Relaxed point defects in Al2AsSb (Pmc21)

Each is one defect in a periodic cell, named by the atoms that it adds and removes. Nearby atoms may have rearranged, and its site needn't be the most stable one. Unless it was free, the lattice is the bulk crystal's, which may come from another functional.

One interstitial Sb atom (Al24As12Sb13, charge +1), loosely relaxed in r2SCAN+rVV10:
49
Lattice="0 7.2197 -6.866 0 7.2197 6.866 12.4874 0 0" pbc="T T T"
Sb 9.14 7.148 -5.217
Sb 2.126 6.047 -4.4
Sb 6.257 6.074 -4.365
As 4.085 9.655 -4.363
As 12.462 9.682 -4.395
Al 2.023 8.554 -3.564
Al 6.191 8.656 -3.587
Al 10.267 8.89 -3.59
Al 8.281 4.562 -3.437
Al 4.159 4.736 -3.363
Al 0.215 4.618 -3.331
Sb 6.258 1.274 -0.954
As 8.359 4.862 -1.001
Sb 6.232 8.486 -0.954
Sb 10.41 8.494 -0.976
As 0.156 11.965 -1.035
As 8.306 12.002 -1.017
Sb 2.129 1.239 -0.943
Sb 10.457 1.261 -0.906
As 0.044 4.816 -0.908
As 4.189 4.792 -0.926
Sb 2.089 8.469 -0.923
As 4.226 12.035 -0.941
Al 10.502 12.98 -0.445
Al 2.137 5.944 -0.168
Al 6.255 5.956 -0.214
Al 10.436 5.957 -0.226
Al 2.158 13.15 -0.192
Al 6.294 13.188 -0.169
Al 0.072 2.549 0.024
Al 4.184 2.543 0.047
Al 8.305 2.628 -0.01
Al 4.165 9.783 0.016
Al 8.322 9.757 0.015
Al 0.004 9.754 0.058
Sb 10.577 12.048 2.076
Sb 10.419 6.016 2.445
Sb 6.11 6.07 2.43
As 8.139 2.763 2.468
Sb 2.122 5.995 2.467
As 8.183 9.525 2.487
As 0.06 9.559 2.548
As 4.111 9.75 2.481
Al 10.36 8.525 3.224
Al 2.144 8.491 3.281
Al 6.086 8.534 3.264
Al 0.044 4.723 3.378
Al 8.216 4.961 3.418
Al 4.151 4.672 3.466

One interstitial Sb atom (Al24As12Sb13, charge +3), relaxed in r2SCAN+rVV10:
49
Lattice="0 7.2197 -6.866 0 7.2197 6.866 12.4874 0 0" pbc="T T T"
Sb 8.351 7.239 -5.926
Sb 2.113 6.001 -4.392
Sb 6.158 5.982 -4.369
Sb 10.544 5.988 -4.372
As 0.063 9.664 -4.37
As 4.149 9.658 -4.369
As 8.349 9.672 -4.403
Al 2.105 8.524 -3.575
Al 6.194 8.582 -3.562
Al 10.508 8.585 -3.562
Al 0.148 4.6 -3.355
Al 4.067 4.603 -3.351
Al 8.355 4.706 -3.443
Sb 2.092 1.226 -0.96
Sb 6.209 1.26 -0.971
Sb 10.475 1.255 -0.965
As 8.343 4.953 -1.003
As 0.14 11.93 -0.989
As 4.076 11.931 -0.993
As 0.007 4.788 -0.927
As 4.19 4.785 -0.925
Sb 2.102 8.406 -0.944
Sb 6.26 8.499 -0.929
Sb 10.432 8.5 -0.93
As 8.351 12.058 -0.904
Al 2.103 5.898 -0.176
Al 6.236 5.966 -0.183
Al 10.451 5.967 -0.185
Al 2.108 13.149 -0.171
Al 6.057 13.064 -0.24
Al 10.649 13.063 -0.244
Al 8.342 2.741 -0.087
Al 0.057 9.71 0.036
Al 4.147 9.71 0.032
Al 0.068 2.55 0.06
Al 4.127 2.548 0.062
Al 8.346 9.752 0.054
Sb 2.1 6.006 2.459
Sb 6.225 5.978 2.467
Sb 10.46 5.977 2.466
As 0.014 9.622 2.501
As 4.189 9.629 2.497
As 8.345 9.662 2.505
Al 6.276 8.511 3.207
Al 10.408 8.508 3.214
Al 2.1 8.509 3.259
Al 0.063 4.697 3.422
Al 4.139 4.693 3.42
Al 8.342 4.828 3.455

One interstitial Sb atom (Al24As12Sb13, charge -1), loosely relaxed in r2SCAN+rVV10:
49
Lattice="0 7.2197 -6.866 0 7.2197 6.866 12.4874 0 0" pbc="T T T"
As 12.353 8.311 -4.793
Sb 2.241 5.912 -4.354
Sb 6.311 6.03 -4.391
As 8.423 9.732 -4.408
Sb 10.286 5.888 -4.345
As 4.37 9.562 -4.31
Al 2.203 8.464 -3.604
Al 6.45 8.542 -3.605
Al 10.32 8.457 -3.574
Al 0.011 4.797 -3.481
Al 8.253 4.594 -3.386
Al 4.3 4.704 -3.346
Sb 10.346 1.268 -1.055
Sb 2.112 1.292 -0.999
As 12.455 4.804 -1.022
Sb 2.057 8.463 -0.968
Sb 6.259 8.453 -0.954
As 4.146 12.02 -0.967
Sb 6.202 1.257 -0.932
As 4.152 4.815 -0.874
As 8.297 4.815 -0.93
Sb 10.403 8.515 -0.939
As 8.319 12.034 -0.945
As 12.476 12.152 -0.827
Al 10.418 5.944 -0.236
Al 6.226 13.146 -0.189
Al 12.449 2.486 -0.05
Al 2.02 5.917 -0.118
Al 6.235 5.935 -0.129
Al 2.126 13.209 -0.139
Al 10.356 13.221 -0.125
Al 8.31 2.548 -0.007
Al 0.017 9.825 -0.025
Al 4.162 9.764 -0.023
Al 8.3 9.779 0.019
Al 4.142 2.556 0.11
Sb 1.165 3.454 2.176
Sb 10.391 6.076 2.429
Sb 6.24 5.934 2.517
Sb 2.251 6.345 2.522
As 8.276 9.606 2.476
As 0.007 9.737 2.452
As 4.303 9.742 2.453
Al 10.398 8.593 3.182
Al 6.239 8.457 3.276
Al 2.181 8.825 3.256
Al 4.11 4.636 3.429
Al 8.372 4.736 3.46
Al 0.059 5.224 3.623

One interstitial Sb atom (Al24As12Sb13, charge -3), relaxed in r2SCAN+rVV10:
49
Lattice="0 7.2197 -6.866 0 7.2197 6.866 12.4874 0 0" pbc="T T T"
Sb 10.406 6.073 -4.499
As 4.155 9.713 -4.466
Sb 2.209 5.9 -4.437
Sb 6.108 5.905 -4.449
As 0.385 9.332 -4.201
As 7.935 9.362 -4.214
Al 10.405 8.646 -3.74
Al 2.406 8.354 -3.532
Al 5.922 8.366 -3.547
Al 4.161 4.472 -3.441
Al 0.028 4.848 -3.445
Al 8.288 4.867 -3.45
Sb 2.016 1.189 -0.989
Sb 6.313 1.199 -0.972
Sb 10.408 1.301 -0.964
As 4.161 4.694 -0.977
As 0.005 4.777 -0.974
As 8.314 4.796 -0.977
Sb 10.408 8.417 -1.044
As 4.163 11.95 -0.982
As 0.006 11.953 -1.048
As 8.319 11.952 -1.045
Sb 2.135 8.381 -0.904
Sb 6.197 8.389 -0.918
Al 10.406 13.135 -0.343
Al 2.087 5.831 -0.203
Al 6.234 5.847 -0.199
Al 2.075 13.086 -0.241
Al 6.251 13.09 -0.246
Al 4.157 2.414 -0.064
Al 8.34 9.719 -0.053
Al 12.477 9.722 -0.064
Al 10.403 5.925 0.036
Al 4.168 9.706 0.066
Al 0.012 2.514 0.205
Al 8.326 2.541 0.203
Sb 10.418 3.659 1.676
As 0.095 9.834 2.416
As 8.241 9.844 2.432
Sb 1.987 5.902 2.456
Sb 6.325 5.914 2.463
As 4.172 9.446 2.517
Sb 10.394 6.57 2.741
Al 1.998 8.445 3.225
Al 6.343 8.455 3.237
Al 12.363 4.534 3.326
Al 8.443 4.552 3.327
Al 10.413 9.044 3.292
Al 4.159 4.713 3.401

One interstitial Sb atom (Al24As12Sb13, charge +2, atomic moments summing to 0.5 μB), loosely relaxed in r2SCAN+rVV10:
49
Lattice="0 7.2197 -6.866 0 7.2197 6.866 12.4874 0 0" pbc="T T T"
Sb 8.347 7.268 -5.945
Sb 2.113 6.02 -4.394
Sb 6.171 6.008 -4.365
Sb 10.529 6.002 -4.369
As 0.052 9.67 -4.362
As 4.169 9.67 -4.364
As 8.354 9.818 -4.344
Al 2.111 8.542 -3.576
Al 6.254 8.618 -3.584
Al 10.455 8.615 -3.585
Al 0.132 4.642 -3.359
Al 4.085 4.638 -3.365
Al 8.351 4.718 -3.448
Sb 2.092 1.212 -0.959
Sb 6.225 1.232 -0.972
Sb 10.464 1.232 -0.971
As 8.342 4.906 -0.996
As 0.094 11.947 -0.978
As 4.101 11.942 -0.982
As 0.009 4.765 -0.921
As 4.18 4.761 -0.928
Sb 2.096 8.403 -0.939
Sb 6.239 8.45 -0.949
Sb 10.452 8.455 -0.95
As 8.339 11.928 -0.943
Al 2.1 5.886 -0.17
Al 6.234 5.931 -0.182
Al 10.445 5.938 -0.178
Al 6.149 13.013 -0.24
Al 10.531 13.014 -0.239
Al 2.098 13.128 -0.177
Al 8.344 2.712 -0.002
Al 0.045 9.717 0.029
Al 4.154 9.71 0.022
Al 8.344 9.67 0.016
Al 0.057 2.523 0.062
Al 4.14 2.521 0.061
Sb 2.101 6.007 2.468
Sb 6.239 6.015 2.47
Sb 10.461 6.019 2.474
As 0.028 9.656 2.498
As 4.19 9.654 2.493
As 8.348 9.675 2.481
Al 6.28 8.538 3.206
Al 10.418 8.542 3.21
Al 2.105 8.523 3.255
Al 0.047 4.709 3.43
Al 4.163 4.711 3.426
Al 8.351 4.859 3.478

One interstitial Sb atom (Al24As12Sb13, charge -2, atomic moments summing to 0.4 μB), relaxed in r2SCAN+rVV10:
49
Lattice="0 7.2197 -6.866 0 7.2197 6.866 12.4874 0 0" pbc="T T T"
Sb 6.111 5.875 -4.45
Sb 10.406 6.064 -4.476
Sb 2.209 5.879 -4.448
As 4.158 9.689 -4.445
As 0.35 9.345 -4.241
As 7.974 9.358 -4.248
Al 10.406 8.631 -3.693
Al 5.952 8.334 -3.558
Al 0.033 4.83 -3.457
Al 8.289 4.842 -3.458
Al 2.375 8.331 -3.547
Al 4.158 4.463 -3.432
Sb 2.024 1.199 -0.981
Sb 6.305 1.206 -0.971
Sb 10.407 1.303 -0.952
As 4.16 4.7 -0.971
As 0.012 4.805 -0.989
As 8.305 4.818 -0.988
Sb 10.408 8.447 -1.015
As 0.002 11.964 -1.03
As 4.164 11.958 -0.983
As 8.325 11.965 -1.029
Sb 2.13 8.39 -0.914
Sb 6.196 8.404 -0.926
Al 10.408 13.137 -0.31
Al 2.096 5.847 -0.203
Al 6.225 5.865 -0.204
Al 2.079 13.094 -0.244
Al 6.249 13.098 -0.245
Al 4.16 2.425 -0.046
Al 10.402 5.953 -0.033
Al 0.003 9.731 -0.049
Al 8.326 9.731 -0.043
Al 4.164 9.714 0.057
Al 0.024 2.555 0.162
Al 8.311 2.571 0.163
Sb 10.414 3.745 1.661
As 0.083 9.801 2.428
As 8.247 9.809 2.437
Sb 2.003 5.904 2.454
Sb 6.315 5.914 2.455
As 4.168 9.446 2.506
Sb 10.401 6.484 2.775
Al 2.009 8.441 3.235
Al 6.326 8.448 3.241
Al 12.407 4.527 3.349
Al 10.41 9.004 3.289
Al 8.4 4.535 3.351
Al 4.162 4.7 3.406

One interstitial Al atom (Al25As12Sb12, charge +3), relaxed in r2SCAN+rVV10:
49
Lattice="0 7.2197 -6.866 0 7.2197 6.866 12.4874 0 0" pbc="T T T"
Al 8.337 7.369 -5.797
Sb 2.092 6.015 -4.392
Sb 6.254 6.026 -4.409
Sb 10.426 6.034 -4.424
As 8.344 9.607 -4.429
As 0.056 9.679 -4.376
As 4.15 9.678 -4.372
Al 2.102 8.542 -3.576
Al 6.185 8.586 -3.566
Al 10.502 8.591 -3.572
Al 0.09 4.633 -3.4
Al 4.106 4.637 -3.397
Al 8.34 4.685 -3.416
Sb 2.109 1.23 -0.963
As 0.013 4.773 -0.957
As 4.209 4.774 -0.954
As 8.352 4.922 -0.979
As 0.077 11.977 -0.962
As 4.131 11.972 -0.957
As 8.35 11.982 -0.954
Sb 6.283 1.22 -0.916
Sb 10.416 1.23 -0.927
Sb 2.099 8.439 -0.94
Sb 6.252 8.467 -0.937
Sb 10.434 8.467 -0.943
Al 10.496 13.059 -0.258
Al 2.108 5.898 -0.193
Al 6.239 5.947 -0.178
Al 10.468 5.944 -0.177
Al 6.2 13.042 -0.248
Al 2.103 13.153 -0.174
Al 8.354 2.704 -0.063
Al 0.05 2.532 0.044
Al 4.158 2.534 0.049
Al 0.031 9.73 0.03
Al 4.168 9.726 0.038
Al 8.344 9.716 0.026
Sb 2.107 6.014 2.458
Sb 6.25 5.968 2.472
Sb 10.445 5.978 2.473
As 4.205 9.632 2.508
As 12.484 9.632 2.5
As 8.346 9.664 2.489
Al 6.302 8.501 3.249
Al 10.394 8.509 3.243
Al 2.098 8.532 3.258
Al 0.051 4.714 3.438
Al 4.156 4.713 3.441
Al 8.35 4.757 3.433

Sb in place of one Al atom (Al47As24Sb25, charge +2), loosely relaxed in r2SCAN+rVV10:
96
Lattice="12.4874 -7.2197 0 12.4874 7.2197 0 0 -7.2197 13.7321" pbc="T T T"
Al 8.312 2.497 0.026
Al 12.486 2.491 0.034
Al 16.659 2.496 0.026
Al 8.259 -4.661 0.062
Al 16.714 -4.66 0.062
As 8.305 -4.752 2.511
As 16.67 -4.752 2.511
Sb 2.079 -1.228 2.5
Sb 6.24 -1.206 2.487
Sb 10.391 -1.206 2.497
Sb 14.584 -1.206 2.497
Sb 18.735 -1.206 2.488
Sb 22.897 -1.228 2.5
As 8.327 2.451 2.492
As 12.488 2.453 2.499
As 16.647 2.452 2.492
As 12.487 -4.79 2.654
Al 10.329 -5.931 3.287
Al 14.646 -5.931 3.286
Al 6.26 1.327 3.27
Al 10.407 1.343 3.266
Al 14.568 1.343 3.266
Al 18.715 1.327 3.27
Al 4.175 -2.513 3.459
Al 8.311 -2.492 3.473
Al 16.664 -2.493 3.474
Al 20.8 -2.513 3.458
Al 12.488 -2.433 3.474
Al 12.488 4.703 3.477
As 12.487 -9.675 5.942
Sb 6.246 -6.014 5.919
Sb 10.405 -6.013 5.935
Sb 14.569 -6.013 5.935
Sb 18.728 -6.014 5.919
As 4.166 -2.454 5.924
As 8.319 -2.453 5.935
As 16.655 -2.453 5.935
As 20.809 -2.455 5.924
As 12.487 -2.449 5.94
Sb 10.399 1.206 5.92
Sb 14.575 1.206 5.92
Al 10.4 -8.563 6.687
Al 14.574 -8.563 6.687
Al 6.241 -1.331 6.694
Al 10.395 -1.331 6.689
Al 14.579 -1.331 6.689
Al 18.734 -1.332 6.693
Al 4.169 -4.715 6.875
Al 8.315 -4.713 6.886
Al 12.487 -4.713 6.887
Al 16.659 -4.713 6.886
Al 20.804 -4.715 6.874
Al 12.487 2.493 6.866
Sb 6.24 -8.423 9.349
Sb 10.392 -8.413 9.347
Sb 14.582 -8.413 9.347
Sb 18.733 -8.423 9.35
As 20.801 -4.754 9.35
As 12.486 -11.984 9.356
As 4.172 -4.754 9.35
As 8.325 -4.763 9.358
As 12.486 -4.761 9.356
As 16.648 -4.763 9.358
Sb 10.402 -1.218 9.351
Sb 14.571 -1.218 9.352
Al 2.088 -5.886 10.035
Al 22.884 -5.886 10.034
Al 6.247 -5.886 10.111
Al 10.405 -5.874 10.12
Al 14.568 -5.874 10.12
Al 18.725 -5.886 10.111
Al 12.487 -9.707 10.236
Al 8.318 -9.715 10.307
Al 16.655 -9.715 10.307
Al 8.315 -2.505 10.312
Al 12.486 -2.502 10.309
Al 16.658 -2.505 10.312
As 12.486 -9.538 12.749
Sb 2.236 -6.081 12.737
Sb 22.736 -6.082 12.736
As 8.307 -9.66 12.781
As 16.665 -9.659 12.781
Sb 6.232 -6.018 12.769
Sb 10.402 -5.995 12.777
Sb 14.569 -5.995 12.777
Sb 18.74 -6.018 12.768
As 8.321 -2.459 12.787
As 12.486 -2.471 12.783
As 16.651 -2.459 12.787
Al 6.23 -8.546 13.572
Al 10.337 -8.512 13.589
Al 14.635 -8.512 13.589
Al 18.743 -8.545 13.573
Al 10.413 -1.414 13.599
Al 14.559 -1.414 13.599
Sb 12.485 -11.979 13.725

One interstitial Al atom (Al49As24Sb24, charge +2, atomic moments summing to 0.4 μB), relaxed in r2SCAN+rVV10:
97
Lattice="12.4874 -7.2197 0 12.4874 7.2197 0 0 -7.2197 13.7321" pbc="T T T"
Al 8.327 -4.704 0.023
Al 12.499 -4.71 0.002
Al 16.654 -4.719 0.016
Al 8.325 2.496 0.005
Al 12.483 2.499 0.016
Al 16.639 2.511 0.002
As 8.325 -4.751 2.496
As 12.493 -4.767 2.471
As 16.659 -4.762 2.495
Sb 2.072 -1.199 2.465
Sb 6.239 -1.208 2.476
Sb 10.412 -1.208 2.475
Sb 14.579 -1.2 2.464
Sb 18.72 -1.191 2.464
Sb 22.905 -1.191 2.462
As 8.326 2.471 2.483
As 12.479 2.458 2.494
As 16.645 2.454 2.471
Al 10.411 -5.873 3.242
Al 14.572 -5.883 3.239
Al 6.259 1.33 3.216
Al 10.392 1.33 3.217
Al 14.566 1.337 3.238
Al 18.727 1.347 3.243
Al 4.145 -2.505 3.407
Al 8.326 -2.479 3.434
Al 12.506 -2.505 3.406
Al 16.652 -2.496 3.435
Al 20.813 -2.471 3.398
Al 12.486 4.724 3.435
As 12.47 -9.668 5.908
Sb 6.242 -5.981 5.901
Sb 10.408 -5.981 5.9
Sb 14.59 -6.012 5.897
Sb 18.73 -6.001 5.919
As 4.09 -2.487 5.884
As 12.562 -2.488 5.883
As 8.326 -2.422 5.941
As 16.668 -2.448 5.909
As 20.814 -2.341 5.871
Sb 10.408 1.216 5.921
Sb 14.548 1.207 5.895
Al 6.14 -1.381 6.632
Al 10.513 -1.384 6.632
Al 10.425 -8.512 6.685
Al 14.538 -8.542 6.678
Al 14.601 -1.322 6.679
Al 18.715 -1.293 6.684
Al 20.813 -4.565 6.801
Al 4.143 -4.737 6.869
Al 8.325 -4.713 6.89
Al 12.507 -4.737 6.869
Al 16.632 -4.692 6.898
Al 12.506 2.527 6.897
Al 8.326 0.046 7.863
Sb 6.239 -8.431 9.337
Sb 10.412 -8.429 9.338
Sb 14.576 -8.408 9.33
Sb 18.715 -8.419 9.34
As 4.175 -4.782 9.335
As 12.475 -4.782 9.335
As 20.813 -4.792 9.309
Sb 10.423 -1.2 9.339
Sb 14.561 -1.19 9.33
As 12.516 -11.957 9.357
As 8.324 -4.77 9.354
As 16.623 -4.737 9.357
Al 2.093 -5.881 10.13
Al 6.251 -5.894 10.129
Al 10.399 -5.893 10.128
Al 14.558 -5.879 10.131
Al 18.674 -5.846 10.154
Al 22.953 -5.847 10.153
Al 16.578 -9.772 10.328
Al 8.325 -9.684 10.313
Al 12.5 -9.698 10.321
Al 12.559 -2.553 10.329
Al 8.325 -2.535 10.339
Al 16.638 -2.478 10.321
As 8.326 -9.675 12.781
As 12.491 -9.668 12.783
As 16.656 -9.672 12.782
Sb 2.087 -6.008 12.775
Sb 6.241 -6.011 12.778
Sb 10.407 -6.011 12.777
Sb 14.564 -6.008 12.776
Sb 18.736 -6.002 12.789
Sb 22.891 -6.005 12.787
As 8.325 -2.452 12.792
As 12.483 -2.453 12.783
As 16.646 -2.446 12.784
Al 6.241 -8.55 13.544
Al 10.41 -8.551 13.543
Al 14.571 -8.546 13.542
Al 18.731 -8.546 13.544
Al 10.407 -1.328 13.543
Al 14.567 -1.326 13.543

Al in place of one Sb atom (Al49As24Sb23, charge -2), relaxed in r2SCAN+rVV10:
96
Lattice="12.4874 -7.2197 0 12.4874 7.2197 0 0 -7.2197 13.7321" pbc="T T T"
Al 8.321 -4.733 0.027
Al 12.487 -4.702 0.037
Al 16.648 -4.701 0.038
Al 14.569 -1.372 0.004
Al 8.328 2.487 0.027
Al 12.508 2.483 0.033
Al 16.629 2.483 0.034
As 8.314 -4.774 2.501
As 12.47 -4.755 2.506
As 16.665 -4.753 2.507
Sb 2.079 -1.204 2.496
Sb 6.235 -1.21 2.497
Sb 10.414 -1.244 2.503
Al 14.567 -1.206 2.499
Sb 18.72 -1.242 2.504
Sb 22.901 -1.212 2.495
As 8.333 2.446 2.501
As 12.492 2.458 2.504
As 16.643 2.46 2.504
Al 10.41 -5.886 3.244
Al 14.568 -5.864 3.239
Al 14.568 1.187 3.181
Al 6.238 1.335 3.246
Al 10.422 1.307 3.237
Al 18.713 1.308 3.236
Al 4.16 -2.513 3.448
Al 8.321 -2.504 3.444
Al 20.814 -2.504 3.443
Al 12.627 -2.437 3.417
Al 16.507 -2.435 3.42
Al 12.487 4.705 3.448
As 12.487 -9.685 5.929
Sb 6.236 -6.027 5.912
Sb 10.402 -6.019 5.913
Sb 14.569 -6.009 5.914
Sb 18.734 -6.018 5.914
As 4.161 -2.465 5.93
As 8.324 -2.466 5.927
As 12.473 -2.472 5.926
As 16.663 -2.471 5.928
As 20.812 -2.466 5.927
Sb 10.412 1.192 5.912
Sb 14.569 1.204 5.884
Al 10.404 -8.56 6.691
Al 14.568 -8.55 6.697
Al 10.416 -1.352 6.699
Al 18.721 -1.351 6.701
Al 6.244 -1.34 6.691
Al 14.568 -1.343 6.66
Al 4.143 -4.74 6.879
Al 8.314 -4.732 6.883
Al 12.481 -4.713 6.888
Al 16.655 -4.713 6.89
Al 20.822 -4.732 6.884
Al 12.505 2.479 6.879
Sb 10.407 -8.43 9.348
Sb 18.73 -8.43 9.35
Sb 14.569 -1.214 9.34
As 12.485 -11.991 9.355
Sb 6.245 -8.429 9.366
Sb 14.568 -8.436 9.354
As 4.163 -4.77 9.356
As 8.325 -4.771 9.365
As 12.486 -4.778 9.363
As 16.65 -4.776 9.364
As 20.812 -4.77 9.366
Sb 10.405 -1.212 9.363
Al 2.081 -5.896 10.132
Al 6.24 -5.888 10.142
Al 10.407 -5.894 10.145
Al 18.728 -5.893 10.145
Al 22.896 -5.891 10.141
Al 14.568 -5.89 10.158
Al 8.327 -9.724 10.327
Al 12.481 -9.734 10.328
Al 16.656 -9.733 10.329
Al 8.322 -2.505 10.327
Al 12.494 -2.51 10.32
Al 16.642 -2.509 10.321
As 8.324 -9.686 12.8
As 12.493 -9.674 12.779
As 16.644 -9.673 12.779
Sb 14.569 -6.062 12.795
Sb 2.081 -6.012 12.792
Sb 6.236 -6.02 12.797
Sb 10.411 -6.029 12.801
Sb 18.726 -6.028 12.8
Sb 22.899 -6.021 12.796
As 8.323 -2.466 12.799
As 12.489 -2.468 12.794
As 16.647 -2.469 12.795
Al 6.24 -8.564 13.569
Al 10.419 -8.578 13.583
Al 18.717 -8.577 13.584
Al 10.408 -1.345 13.568
Al 14.568 -1.336 13.568
